Relaxed surfaces of ZnAsErSe (P4/nmm)

Miller indices refer to the conventional cell with roughly a = 4.0 Å, c = 11.8 Å. A slab's termination, or an adsorbate's site, needn't be the most stable one. Unless it was free, the lattice is the bulk crystal's, which may come from another functional.

A (001) slab (2 As, 2 Er, 2 Se and 2 Zn atoms), relaxed in r2SCAN:
8
Lattice="4.0422 0 0 0 4.0422 0 0 0 24.2843" pbc="T T F"
Se 3.032 3.032 7.49
Er 1.011 1.011 8.005
As 1.011 1.011 10.681
Zn 3.032 1.011 12.142
Zn 1.011 3.032 12.142
As 3.032 3.032 13.603
Er 3.032 3.032 16.279
Se 1.011 1.011 16.794

A (102) slab (8 As, 8 Er, 8 Se and 8 Zn atoms), relaxed in r2SCAN:
32
Lattice="4.0422 0 0 0 14.1883 0 0 0 28.3695" pbc="T T F"
Zn 3.032 9.479 8.433
As 1.011 10.562 8.789
As 3.032 7.138 8.967
Se 1.011 2.855 9.311
Se 3.032 13.839 9.35
Er 3.032 4.639 9.651
Zn 1.011 8.389 10.09
Er 1.011 12.55 10.632
Er 3.032 1.714 11.066
Zn 3.032 7.052 11.579
As 3.032 4.458 12.393
Se 3.032 11.556 12.531
Se 1.011 0.653 12.648
As 1.011 7.991 12.593
Zn 1.011 5.6 13.296
Er 1.011 10.302 14.026
Er 3.032 13.837 14.343
Zn 3.032 4.351 15.074
Se 3.032 9.298 15.722
As 3.032 1.96 15.776
Se 1.011 12.583 15.839
As 1.011 5.493 15.976
Zn 1.011 2.899 16.79
Er 1.011 8.237 17.303
Er 3.032 11.59 17.737
Zn 3.032 1.563 18.28
Er 1.011 5.313 18.718
Se 1.011 10.3 19.019
Se 3.032 7.096 19.058
As 1.011 2.814 19.403
As 3.032 13.578 19.58
Zn 1.011 0.472 19.937
